Relaxed structures from a DFT study of a Si dangling bond (backed by two N and one O) near the interface of Si4O5N2 on Si(001)

They can include metastable forms and reference structures, such as a clean host or a free molecule. Learned potentials proposed many of the starting structures, and made any amorphous part.

A reaction's end (ClH7N22O55Si154), relaxed in r2SCAN:
239
Lattice="11.5491 0 0 0 11.5491 0 -0.5436 -0.5228 28.8671" pbc="T T T"
O 10.923 7.296 0.166
O 0.401 11.34 0.307
O 3.308 11.316 0.335
Si 10.306 11.408 0.502
Si 9.312 3.825 0.599
O 5.14 6.006 0.609
Si 4.949 11.233 0.639
Si 2.195 3.547 0.659
Si 4.568 7.519 0.67
Si 5.196 3.263 0.86
Si 9.484 7.441 1.015
Si 2.27 7.583 1.039
Si 1.849 11.343 1.129
Si 9.565 1.772 1.827
O 5.551 8.055 1.856
Si 1.79 5.515 2.029
Si 9.555 9.574 1.966
Si 5.471 5.225 2.054
Si 5.484 1.434 2.158
Si 1.835 1.819 2.239
Si 9.388 5.511 2.241
Si 5.533 9.648 2.297
Si 1.819 9.421 2.395
Si 7.584 1.713 3.273
Si 11.354 1.852 3.422
Si 7.393 5.602 3.421
Si 11.407 5.555 3.44
Si 7.618 9.648 3.392
Si 3.645 5.553 3.514
Si 11.337 9.456 3.522
Si 3.691 1.716 3.641
Si 3.688 9.564 3.751
Si 7.495 3.647 4.737
Si 7.496 7.608 4.706
Si 7.581 -0.072 4.824
Si 11.353 7.498 4.817
Si 11.361 11.446 4.793
Si 3.694 3.681 4.921
Si 11.376 3.699 4.866
Si 3.693 7.509 4.877
Si 3.635 11.444 5.063
Si 9.403 7.535 6.136
Si 9.473 -0.105 6.197
Si 1.742 3.682 6.242
Si 5.641 3.673 6.215
Si 9.411 3.701 6.165
Si 1.731 7.537 6.189
Si 5.637 7.558 6.183
Si 5.654 11.428 6.224
Si 1.662 -0.114 6.263
Si 5.643 5.63 7.548
Si 9.413 5.634 7.536
Si 1.703 9.476 7.54
Si 5.611 9.483 7.55
Si 9.439 9.481 7.509
Si 1.719 1.783 7.617
Si 5.622 1.77 7.592
Si 9.448 1.797 7.572
Si 1.74 5.632 7.577
Si 3.676 1.761 8.919
Si 7.53 1.768 8.941
Si 3.694 5.642 8.91
Si 7.527 5.64 8.942
Si 11.347 5.643 8.919
Si 3.644 9.502 8.87
Si 7.532 9.497 8.905
Si 11.349 9.491 8.903
Si 11.358 1.789 8.958
Si -0.183 -0.153 10.307
Si 3.654 -0.159 10.279
Si 7.515 -0.151 10.312
Si -0.184 3.711 10.285
Si 3.68 3.689 10.254
Si 7.513 3.695 10.267
Si -0.182 7.595 10.269
Si 3.656 7.604 10.251
Si 7.524 7.592 10.272
Si 1.762 3.681 11.621
Si 5.592 3.706 11.621
Si 9.427 3.663 11.604
Si 1.74 7.573 11.647
Si 9.451 7.618 11.62
Si 5.58 7.674 11.604
Si 1.756 -0.157 11.677
Si 5.559 -0.146 11.656
Si 9.445 -0.142 11.673
Si 9.465 5.628 12.834
Si 5.533 5.714 12.846
Si 1.73 1.778 13.035
Si 5.558 1.779 13.001
Si 9.431 1.781 13.036
Si 1.748 5.604 12.956
Si 1.799 9.477 13.069
Si 5.61 9.539 13.104
Si 9.435 9.508 13.062
Si 7.509 5.789 14.048
Si -0.229 5.452 14.233
Si 3.687 5.709 14.302
Si -0.199 1.731 14.418
Si 7.475 1.75 14.367
Si 3.658 1.852 14.401
Si -0.164 9.432 14.376
Si 3.707 9.482 14.518
Si 7.549 9.641 14.51
Si 7.314 3.873 15.294
Si -0.143 7.38 15.505
Si 7.519 7.567 15.592
Si 3.6 3.837 15.724
Si -0.204 -0.222 15.775
Si 3.728 -0.054 15.771
Si -0.288 3.628 15.82
Si 3.724 7.504 15.881
Si 7.621 0.015 16.037
Si 9.047 3.868 16.763
Si 5.604 4.464 16.801
Si 9.48 7.095 16.767
Si 1.659 6.912 16.913
Si 1.733 0.204 16.964
H 1.7 1.701 17.018
Si 1.682 4.408 17.017
Si 5.773 6.818 16.956
Si 5.57 0.009 17.26
N 9.281 5.441 17.41
Si 9.681 -0.025 17.459
O 8.29 2.786 17.821
O 5.328 10.128 18.084
O 1.3 7.853 18.22
O 6.013 3.967 18.349
N 5.645 1.349 18.433
N 9.78 7.644 18.402
O 10.256 1.141 18.504
O 1.97 3.74 18.5
O 6.293 6.989 18.511
O 9.487 10.253 18.452
Si 6.876 2.619 18.628
Si 9.703 6.02 18.942
Si 1.83 -0.062 19.28
O 3.394 8.687 19.399
Si 9.409 8.949 19.41
Si 4.421 9.944 19.44
O 11.135 5.454 19.451
N 3.545 -0.095 19.559
Si 1.798 8.398 19.658
Si 4.523 1.318 19.788
N 1.052 1.516 19.933
Si 7.155 7.078 19.887
Si 10.856 1.342 20.016
Si 1.939 3.097 19.979
N 7.833 8.674 20.009
N 1.168 10.017 20.032
O 7.327 2.341 20.15
N 8.496 5.932 20.128
N 3.507 2.589 20.524
O 5.46 9.7 20.638
O 1.368 7.122 20.66
Si 0.449 5.729 20.804
O 10.383 9.033 20.756
O 7.541 -0.283 20.854
O 10.611 0.01 20.881
O 10.117 2.501 20.882
O 1.35 4.33 20.943
H 6.161 6.863 20.939
Si 7.02 9.743 21.047
Si -0.109 10.208 21.192
Si 6.993 1.193 21.275
H 1.825 1.039 21.444
N 5.295 1.131 21.374
Si 9.03 5.652 21.736
N 10.771 5.88 22.033
O 2.475 0.817 22.148
Si 3.846 1.739 22.081
H 2.975 10.725 22.052
O 8.649 4.163 22.238
Si 9.242 2.665 22.271
Cl 3.279 9.506 22.408
O 7.953 1.683 22.48
O 8.102 6.686 22.567
O 7.237 9.234 22.585
O 0.444 10.402 22.709
Si 7.203 7.788 23.327
O 5.626 7.355 23.411
O 10.181 2.397 23.547
O 4.024 2.021 23.674
H 1.556 5.165 23.696
Si 10.976 6.174 23.73
O 10.756 7.764 24.034
Si 1.028 10.879 24.196
H 7.103 4.345 24.365
N 0.872 5.496 24.363
O 2.515 -0.075 24.529
O 9.68 5.529 24.48
O 3.201 7.87 24.482
O 0.059 0.53 24.681
Si 4.724 7.419 24.76
Si 10.485 1.646 24.946
N 7.831 7.728 24.926
Si 3.604 1.042 24.961
N 0.894 9.438 25.125
N 7.158 4.902 25.206
Si 8.404 6.069 25.33
Si 10.901 8.745 25.324
O 4.651 5.933 25.425
O 9.794 9.912 25.431
O 4.944 0.288 25.47
O 9.191 0.911 25.594
Si 2.185 8.451 25.622
N 5.381 8.579 25.846
O 10.973 2.774 25.983
Si 1.353 5.55 26.027
Si 7.062 8.808 26.049
N 7.276 10.529 26.04
O 3.047 1.978 26.154
Si 5.79 5.08 26.218
Si 8.902 11.005 26.244
O 2.502 4.488 26.449
O 1.788 7.068 26.376
Si 5.951 -0.099 26.691
O 10.864 7.891 26.694
O 2.968 9.377 26.677
N 5.13 3.626 26.839
Si 3.424 3.292 27.049
N -0.011 5.23 27.021
N 8.874 6.139 26.959
Si 4.459 9.082 27.192
O 6.529 1.257 27.371
Si -0.402 3.591 27.356
Si 10.46 6.5 27.431
O 6.315 5.993 27.464
O 7.46 8.36 27.567
O 9.235 11.007 27.837
N 5.112 10.514 27.905
Si 6.096 2.711 27.98
Si 7.64 6.778 27.97
O 0.735 2.817 28.195
O 4.377 7.866 28.237
O 9.899 3.567 28.349
O 7.438 3.43 28.521
H 1.19 7.321 28.564
N 3.198 2.976 28.759

A reaction's end (ClH5N22O54Si154), relaxed in r2SCAN:
236
Lattice="11.5491 0 0 0 11.5491 0 -0.5436 -0.5228 28.8671" pbc="T T T"
O 10.884 7.284 0.172
O 3.281 11.34 0.329
O 0.371 11.366 0.299
Si 10.276 11.431 0.502
Si 9.282 3.851 0.586
O 5.149 6.039 0.602
Si 4.923 11.265 0.63
Si 2.187 3.579 0.676
Si 4.558 7.545 0.657
Si 5.197 3.304 0.847
Si 9.44 7.457 1.007
Si 2.258 7.594 1.022
Si 1.821 11.364 1.121
Si 9.544 1.796 1.822
O 5.541 8.089 1.839
Si 1.776 5.539 2.038
Si 9.535 9.589 1.962
Si 5.474 1.466 2.139
Si 5.466 5.256 2.052
Si 1.822 1.837 2.239
Si 9.355 5.529 2.238
Si 5.518 9.678 2.29
Si 1.801 9.434 2.378
Si 7.57 1.727 3.271
Si 11.339 1.867 3.417
Si 7.377 5.617 3.435
Si 11.384 5.57 3.434
Si 7.602 9.663 3.392
Si 3.638 5.571 3.513
Si 11.323 9.463 3.514
Si 3.685 1.731 3.634
Si 3.673 9.576 3.74
Si 7.486 3.655 4.741
Si 7.489 7.623 4.712
Si 7.574 -0.06 4.824
Si 11.344 7.509 4.816
Si 11.353 11.454 4.785
Si 3.691 3.693 4.917
Si 11.366 3.711 4.863
Si 3.689 7.524 4.876
Si 3.634 11.455 5.055
Si 9.399 7.541 6.141
Si 9.47 -0.102 6.197
Si 1.738 3.689 6.236
Si 5.635 3.676 6.22
Si 9.405 3.705 6.167
Si 1.727 7.541 6.186
Si 5.632 7.564 6.187
Si 5.651 11.43 6.225
Si 1.659 -0.108 6.254
Si 9.414 5.636 7.541
Si 1.705 9.481 7.534
Si 9.442 9.484 7.515
Si 1.72 1.786 7.612
Si 5.623 1.77 7.596
Si 9.451 1.797 7.574
Si 1.741 5.634 7.575
Si 5.644 5.633 7.551
Si 5.615 9.487 7.556
Si 3.678 1.756 8.92
Si 7.535 1.762 8.947
Si 3.695 5.638 8.912
Si 7.53 5.635 8.947
Si 11.353 5.637 8.921
Si 3.646 9.501 8.869
Si 7.537 9.493 8.914
Si 11.358 9.489 8.904
Si 11.364 1.784 8.958
Si 3.662 7.6 10.25
Si -0.169 -0.158 10.31
Si 3.663 -0.165 10.282
Si 7.528 -0.157 10.323
Si -0.171 3.703 10.288
Si 3.688 3.682 10.255
Si 7.524 3.688 10.275
Si -0.169 7.589 10.27
Si 7.534 7.583 10.282
Si 1.776 3.663 11.627
Si 5.6 3.69 11.627
Si 9.443 3.651 11.611
Si 9.471 7.604 11.626
Si 5.583 7.662 11.606
Si 1.77 -0.17 11.684
Si 5.569 -0.159 11.662
Si 9.465 -0.155 11.682
Si 1.753 7.56 11.652
Si 9.497 5.614 12.843
Si 5.541 5.699 12.847
Si 1.755 1.761 13.048
Si 5.571 1.762 13.012
Si 9.456 1.767 13.045
Si 1.77 5.586 12.958
Si 1.811 9.462 13.076
Si 5.622 9.522 13.109
Si 9.459 9.49 13.07
Si 7.526 5.787 14.03
Si -0.19 5.431 14.249
Si 3.702 5.668 14.316
Si -0.17 1.712 14.43
Si 7.496 1.73 14.367
Si 3.679 1.817 14.428
Si -0.142 9.412 14.397
Si 3.72 9.454 14.524
Si 7.568 9.623 14.508
Si 7.355 3.868 15.264
Si -0.097 7.353 15.527
Si 7.551 7.55 15.591
Si -0.186 -0.235 15.793
Si 3.731 -0.098 15.799
Si -0.219 3.606 15.84
Si 3.639 3.801 15.759
Si 3.745 7.469 15.879
Si 7.639 -0.011 16.037
Si 9.108 3.859 16.709
Si 5.662 4.439 16.797
Si 9.515 7.072 16.768
Si 5.797 6.794 16.938
Si 1.702 6.861 16.946
Si 1.741 0.155 17.009
H 1.73 1.654 17.052
Si 1.748 4.342 17.112
Si 5.593 -0.036 17.265
N 9.314 5.416 17.403
Si 9.692 -0.043 17.473
O 8.34 2.736 17.704
O 5.404 10.081 18.118
O 1.368 7.829 18.239
O 6.1 3.942 18.343
N 5.69 1.345 18.399
N 9.818 7.613 18.405
O 9.515 10.213 18.441
O 10.239 1.111 18.542
O 6.288 6.965 18.5
Si 6.961 2.579 18.565
O 2.058 3.662 18.596
Si 9.728 5.988 18.941
Si 1.859 -0.084 19.338
Si 9.427 8.916 19.405
N 3.604 -0.104 19.452
O 11.151 5.413 19.47
O 3.429 8.665 19.52
Si 4.46 9.924 19.457
Si 1.822 8.359 19.692
Si 4.574 1.299 19.756
Si 7.157 7.049 19.868
Si 10.876 1.299 20.042
N 1.052 1.445 19.95
O 7.539 2.27 20.036
N 7.839 8.639 19.985
Si 1.926 2.984 20.077
N 8.502 5.914 20.109
N 1.206 9.974 20.074
N 3.449 2.377 20.662
O 1.381 7.075 20.684
O 5.464 9.698 20.701
O 7.63 -0.337 20.767
Si 0.457 5.68 20.832
O 10.396 9 20.755
O 10.602 -0.03 20.907
O 10.211 2.497 20.924
H 6.163 6.834 20.92
O 1.332 4.262 20.995
Si 7.051 9.722 21.022
Si 7.157 1.162 21.171
Si -0.096 10.178 21.198
N 5.483 1.214 21.274
Si 9.009 5.65 21.724
N 10.748 5.865 22.037
Si 4.019 1.488 22.095
O 8.609 4.154 22.188
Si 9.279 2.692 22.262
Cl 3.341 11.074 22.255
O 8.059 1.626 22.423
O 8.076 6.687 22.552
O 7.3 9.259 22.568
O 0.473 10.348 22.715
Si 7.2 7.816 23.305
O 5.604 7.452 23.363
O 3.847 1.986 23.625
O 10.134 2.541 23.613
Si 10.937 6.165 23.731
H 1.237 4.736 23.762
O 10.753 7.747 24.088
Si 0.896 10.906 24.217
H 7.038 4.397 24.335
N 0.84 5.475 24.329
O 3.181 8.114 24.349
O 9.616 5.535 24.457
O -0.142 0.524 24.582
O 2.302 0.048 24.653
Si 4.667 7.536 24.685
N 7.8 7.761 24.913
Si 3.5 1.068 24.985
Si 10.394 1.702 24.966
N 7.078 4.97 25.166
N 0.811 9.49 25.161
Si 8.356 6.098 25.315
O 4.844 0.289 25.444
O 4.571 6.047 25.365
Si 10.842 8.759 25.363
O 9.729 9.928 25.452
O 9.107 0.969 25.627
Si 2.149 8.529 25.559
N 5.341 8.635 25.824
O 10.972 2.766 26.023
Si 1.321 5.578 25.987
Si 7.024 8.849 26.029
N 7.22 10.574 26.022
O 3.026 2.049 26.167
Si 5.708 5.178 26.168
O 1.762 7.109 26.236
Si 8.843 11.043 26.252
O 2.472 4.542 26.451
Si 5.883 -0.062 26.66
O 10.826 7.923 26.741
O 2.924 9.402 26.664
N 5.087 3.717 26.82
N 8.835 6.16 26.945
N -0.028 5.264 27.014
Si 3.397 3.358 27.062
Si 4.418 9.117 27.177
O 6.444 1.319 27.302
Si -0.408 3.624 27.373
O 6.262 6.077 27.411
Si 10.421 6.511 27.435
O 7.439 8.406 27.544
O 9.184 11.036 27.843
Si 6.066 2.778 27.937
Si 7.601 6.821 27.947
N 5.069 10.55 27.89
O 0.731 2.857 28.21
O 4.341 7.902 28.223
O 9.896 3.613 28.369
O 7.435 3.454 28.469
H 1.186 7.309 28.536
N 3.188 3.028 28.768

A reaction's end (ClH7N22O55Si154), relaxed in HSE06:
239
Lattice="11.5491 0 0 0 11.5491 0 -0.5436 -0.5228 28.8671" pbc="T T T"
O 10.898 7.265 0.167
O 0.377 11.348 0.332
O 3.289 11.315 0.355
Si 10.286 11.411 0.533
Si 9.295 3.824 0.597
O 5.154 6.026 0.626
Si 2.195 3.565 0.67
Si 4.563 7.529 0.689
Si 4.927 11.238 0.654
Si 5.188 3.295 0.85
Si 9.46 7.436 1.005
Si 2.264 7.576 1.051
Si 1.83 11.347 1.144
Si 9.557 1.78 1.843
O 5.546 8.071 1.868
Si 9.546 9.566 1.977
Si 5.475 1.456 2.145
Si 5.466 5.239 2.069
Si 1.785 5.517 2.052
Si 1.835 1.828 2.244
Si 9.365 5.511 2.242
Si 5.521 9.659 2.316
Si 1.807 9.418 2.4
Si 7.574 1.715 3.278
Si 11.353 1.858 3.429
Si 7.385 5.601 3.442
Si 11.391 5.554 3.443
Si 7.611 9.647 3.404
Si 3.64 5.558 3.528
Si 11.328 9.449 3.531
Si 3.693 1.722 3.643
Si 3.676 9.563 3.761
Si 7.493 3.642 4.748
Si 7.495 7.609 4.719
Si 7.58 -0.07 4.829
Si 11.349 7.493 4.825
Si 11.36 11.445 4.792
Si 3.698 3.681 4.929
Si 11.373 3.7 4.874
Si 3.692 7.51 4.889
Si 3.638 11.448 5.065
Si 9.403 7.53 6.147
Si 9.476 -0.107 6.2
Si 1.744 3.681 6.244
Si 5.642 3.668 6.226
Si 9.41 3.696 6.173
Si 1.73 7.531 6.195
Si 5.638 7.555 6.193
Si 5.657 11.423 6.228
Si 1.663 11.434 6.261
Si 9.418 5.627 7.545
Si 1.709 9.474 7.537
Si 9.446 9.477 7.514
Si 1.723 1.779 7.616
Si 5.628 1.762 7.6
Si 9.455 1.79 7.577
Si 1.745 5.626 7.582
Si 5.649 5.625 7.555
Si 5.619 9.48 7.557
Si 3.681 1.751 8.92
Si 7.539 1.757 8.947
Si 3.699 5.634 8.915
Si 7.534 5.63 8.949
Si 11.355 5.632 8.924
Si 3.649 9.497 8.868
Si 7.542 9.489 8.912
Si 11.36 9.486 8.903
Si 11.366 1.779 8.961
Si 3.663 7.599 10.248
Si -0.167 -0.162 10.309
Si 3.664 -0.168 10.281
Si 7.532 -0.161 10.321
Si -0.169 3.699 10.288
Si 3.69 3.678 10.253
Si 7.526 3.683 10.271
Si -0.167 7.587 10.267
Si 7.538 7.582 10.278
Si 1.778 3.663 11.624
Si 5.603 3.687 11.619
Si 9.444 3.65 11.606
Si 1.754 7.563 11.648
Si 9.472 7.607 11.621
Si 5.586 7.665 11.598
Si 1.771 -0.17 11.682
Si 5.571 -0.16 11.656
Si 9.467 -0.155 11.678
Si 9.499 5.616 12.833
Si 5.542 5.699 12.829
Si 1.755 1.762 13.044
Si 5.572 1.762 13.004
Si 9.456 1.77 13.038
Si 1.772 5.59 12.95
Si 1.81 9.464 13.073
Si 5.623 9.523 13.102
Si 9.458 9.492 13.065
Si 7.524 5.79 14.011
Si -0.19 5.439 14.238
Si 3.709 5.672 14.298
Si -0.173 1.72 14.423
Si 7.496 1.734 14.356
Si 3.682 1.818 14.417
Si -0.146 9.418 14.391
Si 3.721 9.456 14.515
Si 7.566 9.63 14.5
Si 7.356 3.874 15.249
Si -0.101 7.358 15.519
Si 7.545 7.549 15.567
Si 3.643 3.807 15.734
Si -0.194 -0.225 15.784
Si 3.727 -0.095 15.788
Si -0.222 3.62 15.825
Si 3.75 7.466 15.86
Si 7.632 -0.001 16.026
Si 9.103 3.874 16.699
Si 9.502 7.079 16.749
Si 5.662 4.445 16.778
Si 5.801 6.795 16.927
Si 1.708 6.864 16.925
Si 1.735 0.178 16.987
H 1.723 1.678 16.998
Si 1.753 4.349 17.08
Si 5.584 -0.023 17.258
N 9.305 5.429 17.395
Si 9.681 -0.027 17.465
O 8.332 2.747 17.687
O 5.406 10.102 18.119
O 1.388 7.836 18.217
O 6.094 3.947 18.321
N 5.681 1.361 18.377
N 9.778 7.637 18.382
O 9.487 10.232 18.428
O 10.225 1.12 18.543
Si 6.954 2.586 18.546
O 6.299 6.974 18.484
O 2.071 3.659 18.551
Si 9.708 6.018 18.928
Si 1.853 -0.056 19.316
N 3.596 -0.079 19.414
Si 9.406 8.938 19.392
Si 4.455 9.953 19.449
O 11.136 5.468 19.452
O 3.427 8.694 19.507
Si 4.563 1.321 19.733
Si 1.825 8.384 19.667
N 1.048 1.474 19.917
Si 7.153 7.065 19.861
Si 10.879 1.31 20.032
O 7.529 2.266 20.016
Si 1.932 3.012 20.045
N 7.826 8.657 19.989
N 1.203 9.996 20.049
N 8.499 5.936 20.109
N 3.454 2.411 20.628
O 1.373 7.117 20.666
O 10.393 9.023 20.727
O 5.447 9.725 20.702
O 7.616 -0.33 20.792
Si 0.456 5.721 20.802
O 10.62 -0.015 20.902
O 1.329 4.313 20.909
H 6.152 6.848 20.909
O 10.216 2.487 20.953
Si 7.031 9.731 21.03
N 5.456 1.22 21.244
Si 7.124 1.17 21.154
Si -0.092 10.186 21.181
Si 9.019 5.667 21.719
N 10.758 5.881 22.027
Si 4 1.528 22.076
O 8.623 4.168 22.179
Cl 3.248 11.146 22.187
Si 9.241 2.689 22.259
O 8.006 1.653 22.413
O 8.075 6.693 22.548
O 7.276 9.253 22.57
H 0.533 2.764 22.74
O 0.461 10.343 22.712
O 1.426 2.715 23.09
Si 7.196 7.812 23.307
O 5.607 7.435 23.375
O 4.003 1.929 23.642
O 10.086 2.497 23.619
Si 10.956 6.167 23.725
H 1.336 2.12 23.839
H 1.188 4.653 23.81
O 10.778 7.745 24.098
Si 0.912 10.898 24.206
H 7.041 4.402 24.329
N 0.848 5.465 24.323
O 9.622 5.542 24.434
O 3.2 8.095 24.364
O 2.313 0.074 24.628
O -0.12 0.533 24.582
Si 4.681 7.513 24.702
N 7.804 7.753 24.912
Si 3.564 1.037 24.977
Si 10.371 1.672 24.981
N 7.097 4.96 25.168
N 0.838 9.487 25.159
Si 8.37 6.095 25.305
O 4.595 6.027 25.38
Si 10.871 8.747 25.374
O 4.853 0.21 25.476
O 9.753 9.909 25.482
Si 2.167 8.509 25.567
O 9.11 0.925 25.65
N 5.35 8.607 25.848
O 10.954 2.747 26.023
Si 1.328 5.559 25.976
Si 7.03 8.822 26.043
O 3.074 2.034 26.142
N 7.233 10.543 26.055
Si 5.734 5.16 26.177
O 1.769 7.089 26.233
Si 8.855 11.004 26.288
O 2.475 4.515 26.437
Si 5.894 -0.102 26.695
O 10.86 7.906 26.745
O 2.937 9.373 26.68
N 5.107 3.703 26.829
N 8.858 6.154 26.931
Si 3.414 3.344 27.048
N -0.017 5.241 27.013
Si 4.428 9.087 27.201
O 6.429 1.292 27.319
Si -0.408 3.607 27.375
O 6.291 6.045 27.426
Si 10.442 6.495 27.431
O 7.454 8.377 27.552
Si 7.628 6.796 27.944
N 5.08 10.513 27.922
O 9.197 11.013 27.874
Si 6.067 2.755 27.95
O 0.727 2.839 28.214
O 4.344 7.882 28.254
O 9.895 3.594 28.368
O 7.439 3.406 28.494
H 1.204 7.281 28.56
N 3.19 3.016 28.755

A reaction's end (ClH7N22O55Si154), relaxed in HSE06:
239
Lattice="11.5491 0 0 0 11.5491 0 -0.5436 -0.5228 28.8671" pbc="T T T"
O 10.928 7.279 0.168
O 0.396 11.343 0.333
O 3.303 11.312 0.354
Si 10.304 11.407 0.524
Si 9.312 3.813 0.602
O 5.143 6.013 0.631
Si 4.942 11.231 0.645
Si 2.194 3.553 0.669
Si 4.571 7.523 0.695
Si 5.18 3.271 0.864
Si 9.491 7.437 1.012
Si 2.273 7.578 1.062
Si 1.846 11.343 1.145
Si 9.569 1.771 1.845
O 5.549 8.059 1.882
Si 9.56 9.568 1.977
Si 5.467 5.226 2.068
Si 1.796 5.512 2.051
Si 5.479 1.438 2.159
Si 1.841 1.822 2.249
Si 9.391 5.507 2.241
Si 5.531 9.652 2.311
Si 1.818 9.421 2.409
Si 7.582 1.713 3.277
Si 11.36 1.854 3.433
Si 7.397 5.598 3.428
Si 11.407 5.553 3.449
Si 7.621 9.647 3.399
Si 3.647 5.555 3.531
Si 11.337 9.454 3.535
Si 3.695 1.717 3.651
Si 3.688 9.567 3.763
Si 7.497 3.644 4.743
Si 7.499 7.607 4.71
Si 7.582 -0.071 4.828
Si 11.355 7.496 4.825
Si 11.363 11.447 4.799
Si 3.699 3.681 4.931
Si 11.378 3.699 4.876
Si 3.695 7.512 4.888
Si 3.637 11.447 5.073
Si 9.404 7.534 6.141
Si 9.475 -0.103 6.2
Si 1.745 3.683 6.248
Si 5.646 3.673 6.223
Si 9.412 3.7 6.17
Si 1.733 7.536 6.196
Si 5.641 7.558 6.188
Si 5.658 11.428 6.228
Si 1.662 -0.113 6.269
Si 9.415 5.634 7.54
Si 1.705 9.476 7.543
Si 9.441 9.481 7.51
Si 1.72 1.784 7.621
Si 5.625 1.769 7.596
Si 9.451 1.796 7.575
Si 1.743 5.633 7.582
Si 5.646 5.631 7.551
Si 5.615 9.484 7.553
Si 3.679 1.761 8.92
Si 7.533 1.768 8.943
Si 3.697 5.643 8.912
Si 7.53 5.641 8.944
Si 11.349 5.643 8.92
Si 3.647 9.503 8.87
Si 7.535 9.498 8.906
Si 11.351 9.493 8.903
Si 11.36 1.789 8.96
Si 3.658 7.606 10.25
Si -0.181 -0.152 10.307
Si 3.657 -0.159 10.279
Si 7.519 -0.151 10.313
Si -0.181 3.712 10.284
Si 3.683 3.689 10.252
Si 7.516 3.695 10.265
Si -0.18 7.597 10.267
Si 7.527 7.594 10.272
Si 1.765 3.682 11.618
Si 5.596 3.705 11.617
Si 9.43 3.664 11.6
Si 1.742 7.575 11.644
Si 9.455 7.622 11.618
Si 5.582 7.677 11.601
Si 1.758 -0.157 11.676
Si 5.562 -0.147 11.654
Si 9.449 -0.141 11.672
Si 9.471 5.63 12.826
Si 5.535 5.713 12.835
Si 1.733 1.781 13.031
Si 5.561 1.78 12.996
Si 9.435 1.783 13.031
Si 1.752 5.606 12.95
Si 1.8 9.477 13.066
Si 5.613 9.539 13.101
Si 9.437 9.509 13.06
Si 7.51 5.791 14.032
Si -0.224 5.455 14.225
Si 3.693 5.708 14.292
Si -0.196 1.736 14.412
Si 7.479 1.751 14.359
Si 3.661 1.853 14.394
Si -0.162 9.434 14.373
Si 3.709 9.48 14.512
Si 7.551 9.643 14.506
Si 7.32 3.878 15.28
Si -0.139 7.38 15.501
Si 7.524 7.561 15.577
Si 3.604 3.839 15.712
Si -0.204 -0.215 15.767
Si 3.726 -0.053 15.762
Si -0.286 3.635 15.809
Si 3.734 7.498 15.867
Si 7.62 0.019 16.03
Si 9.049 3.873 16.753
Si 5.609 4.465 16.784
Si 9.48 7.088 16.758
Si 5.783 6.816 16.945
Si 1.67 6.907 16.898
Si 1.732 0.221 16.951
H 1.701 1.719 16.985
Si 1.687 4.409 17.005
Si 5.564 0.016 17.253
N 9.287 5.441 17.409
Si 9.681 -0.019 17.451
O 8.284 2.783 17.795
O 5.327 10.14 18.078
O 1.324 7.844 18.207
O 6.012 3.963 18.327
N 5.638 1.357 18.418
N 9.767 7.649 18.388
O 9.483 10.253 18.431
O 10.253 1.138 18.504
O 1.966 3.744 18.49
O 6.308 6.992 18.496
Si 6.874 2.617 18.608
Si 9.701 6.03 18.939
Si 1.831 -0.052 19.268
O 3.401 8.697 19.389
Si 9.407 8.956 19.396
Si 4.422 9.957 19.432
N 3.545 -0.084 19.542
O 11.13 5.472 19.455
Si 1.808 8.4 19.644
Si 4.52 1.329 19.774
N 1.053 1.521 19.921
Si 7.16 7.09 19.877
Si 10.86 1.338 20.011
Si 1.936 3.104 19.968
N 7.835 8.686 20.003
N 1.177 10.02 20.013
O 7.331 2.332 20.125
N 8.499 5.948 20.128
N 3.502 2.593 20.515
O 1.371 7.13 20.648
O 5.459 9.714 20.63
O 10.392 9.038 20.73
Si 0.451 5.743 20.8
O 7.537 -0.28 20.868
O 10.627 0.005 20.872
O 10.123 2.483 20.892
O 1.345 4.338 20.93
H 6.16 6.877 20.926
Si 7.015 9.746 21.045
Si -0.097 10.204 21.176
Si 6.99 1.201 21.26
H 1.838 1.043 21.431
N 5.295 1.147 21.353
Si 9.033 5.662 21.734
N 10.773 5.896 22.032
H 2.979 10.703 22.04
O 2.486 0.812 22.128
Si 3.846 1.739 22.067
O 8.665 4.167 22.22
Si 9.24 2.666 22.27
Cl 3.268 9.485 22.389
O 7.939 1.702 22.466
O 8.091 6.685 22.564
O 7.225 9.226 22.578
O 0.451 10.389 22.696
Si 7.192 7.785 23.324
O 5.619 7.355 23.417
O 10.155 2.392 23.562
O 4.026 2.011 23.66
H 1.453 4.986 23.705
Si 10.971 6.174 23.731
O 10.767 7.755 24.067
Si 1.025 10.873 24.183
H 7.101 4.344 24.377
N 0.862 5.483 24.355
O 2.506 -0.068 24.518
O 9.661 5.535 24.46
O 3.207 7.876 24.487
O 0.046 0.518 24.656
Si 4.726 7.419 24.769
N 7.819 7.731 24.923
Si 3.604 1.039 24.95
Si 10.481 1.633 24.95
N 0.896 9.44 25.126
N 7.156 4.908 25.212
Si 8.399 6.078 25.325
Si 10.908 8.743 25.348
O 4.658 5.939 25.438
O 4.935 0.274 25.466
O 9.792 9.898 25.467
O 9.199 0.896 25.614
Si 2.184 8.443 25.621
N 5.377 8.577 25.859
O 10.987 2.752 25.99
Si 1.344 5.536 26.016
O 3.063 1.981 26.144
Si 7.057 8.808 26.054
N 7.271 10.528 26.055
Si 5.794 5.084 26.229
Si 8.9 10.997 26.27
O 2.493 4.476 26.435
O 1.771 7.056 26.354
Si 5.937 -0.105 26.693
O 10.882 7.891 26.716
O 2.961 9.352 26.692
N 5.129 3.633 26.849
N 8.882 6.151 26.949
Si 3.423 3.293 27.045
N -0.015 5.218 27.019
Si 4.454 9.074 27.206
O 6.498 1.256 27.372
Si -0.41 3.581 27.358
Si 10.467 6.495 27.433
O 6.329 5.987 27.475
O 7.46 8.357 27.566
N 5.099 10.511 27.911
O 9.227 11.005 27.862
Si 6.082 2.708 27.989
Si 7.652 6.78 27.965
O 0.716 2.824 28.223
O 9.876 3.551 28.33
O 4.379 7.873 28.266
O 7.425 3.402 28.551
H 1.205 7.295 28.579
N 3.189 2.985 28.755
